Orthorhombic BiCuO4 from first principles

BiCuO4 was modelled from IrCuO4 (Cmmm; itself a constructed crystal) by replacing Ir by Bi.

Method
Structure relaxed by r2SCAN in our DFT code. Relaxed separately: the hybrid HSE06 (our DFT code) and r2SCAN+rVV10 (our DFT code).

Computing times, on virtual CPUs of a shared AMD EPYC server
Method | k-points | One run
r2SCAN (our DFT code) | 8×8×12 | 48 s on 1 CPU
r2SCAN (VASP) | 8×8×12 | not given
v2-sregTM (VASP) | 8×8×12 | not given
r2SCAN+rVV10 (our DFT code) | 8×8×12 | 38 s on 1 CPU
HSE06 (our DFT code) | 7×7×10 | 37 s on 4 CPUs
PBEsol+DMFT (w2dynamics) | 14×10×10 | not given
One run is the wall time to compute the 6-atom cell from scratch, at fixed geometry with those k-points, plus any analysis of its bands, orbitals and charges, which differs between methods. DMFT's k-points and times are for primitive cells, which can have fewer atoms, and one run covers its bands and all the iterations of its loop.

HSE06 tends to make a metal's bands too wide and its moments too large, so a GGA is often nearer to measurement. The density of states is a broadened average over interpolated bands, and can be 20% or more from the value at the Fermi level itself.

Properties
Method | Formation energy (eV/atom) | Volume per atom (Å³) | Density of states at E_F (states/eV per atom) | Highest phonon at Γ (cm⁻¹)
r2SCAN | −0.635 | 11.66 | 0.38 | 608
HSE06 | −0.304 | 11.43 | 0.21 | 715
r2SCAN+rVV10 | −0.702 | 11.55 | 0.38 | n/a

It has no band gap in r2SCAN, and the states at the Fermi level are mainly O p and Cu d. It has none in HSE06 either. The machine-learned potential SevenNet-0 has no result, as it relaxes the crystal to another structure. Dynamical mean-field theory (PBEsol+DMFT in w2dynamics; U = 9.4 eV and J = 0.98 eV on Cu d; a static U of 8 eV on O p) describes the paramagnet at 600 K. Such results depend on U and J, and some true Mott insulators stay metals. The paramagnet is a Fermi liquid. It has a mass enhancement of 1.5 and no large unscreened d moment.

Stability
At 0 K, r2SCAN finds no imaginary vibration at the zone centre, though PBEsol in our DFT code finds almost no stiffness against one strain.

Structure
The crystal is orthorhombic (Cmmm). Its primitive cell in fractional coordinates:
a, b, c = 4.614, 4.614, 3.287 Å; α, β, γ = 90°, 90°, 89.82°
O 0.1804 0.1804 0.5
O 0.8196 0.8196 0.5
O 0.7101 0.2899 0
O 0.2899 0.7101 0
Cu 0 0 0
Bi 0.5 0.5 0.5